Computed properties of Cu4InSn2Sb (Pmm2)

Cu4InSn2Sb was built from Au4In3Sb (Pmm2; itself a constructed crystal) by replacing 66.7% of the In by Sn in an ordered pattern, then replacing Au by Cu.

How was it computed?
r2SCAN: meta-GGA DFT (our DFT code), gave the structure
HSE06: hybrid DFT (our DFT code), relaxed for itself
PBEsol: plane-wave DFT (our DFT code), relaxed for itself
PET-OMat-S: machine-learned potential, relaxed for itself

Computing times, on virtual CPUs of a shared AMD EPYC server
Method | k-points | One run
r2SCAN (our DFT code) | 10×10×4 | 3.2 min on 1 CPU
r2SCAN (VASP) | 10×10×4 | not given
PBEsol (our DFT code) | 10×10×4 | 87 s on 1 CPU
r2SCAN+rVV10 (our DFT code) | 10×10×4 | 1.9 min on 1 CPU
HSE06 (our DFT code) | 8×8×3 | 97 s on 6 CPUs
PET-OMat-S | n/a | under 1 s on 1 CPU
One run is the wall time to compute the 8-atom cell from scratch, at fixed geometry with those k-points, plus any analysis of its bands, orbitals and charges, which differs between methods.

HSE06 tends to make a metal's bands too wide and its moments too large, so a GGA is often nearer to measurement. The density of states is a broadened average over interpolated bands, and can be 20% or more from the value at the Fermi level itself.

Where are the atoms?
The crystal is orthorhombic (Pmm2). Its primitive cell in extended XYZ format, in Å:
8
Lattice="3.8188 0 0 0 4.0687 0 0 0 9.3727" pbc="T T T"
Sn 0 0 6.798
Sn 1.909 0 2.219
In 0 2.034 4.223
Sb 1.909 2.034 8.966
Cu 0 0 0.106
Cu 0 2.034 1.552
Cu 1.909 0 4.868
Cu 1.909 2.034 6.292

What is known of its stability?
At 0 K, PBEsol finds no imaginary vibration at the zone centre. In r2SCAN it is unstable against its elements.

What does the calculation predict?
Property | r2SCAN | HSE06 | PBEsol | PET-OMat-S
Formation energy (eV/atom) | 0.086 | 0.027 | 0.018 | 0.041
Volume per atom (Å³) | 18.20 | 18.66 | 17.79 | 18.69
Bulk modulus (GPa) | n/a | n/a | n/a | 72
Density of states at E_F (states/eV per atom) | 0.32 | 0.26 | 0.35 | n/a
Highest phonon at Γ (cm⁻¹) | n/a | n/a | 201 | 183

It has no band gap in r2SCAN. It has none in HSE06 either.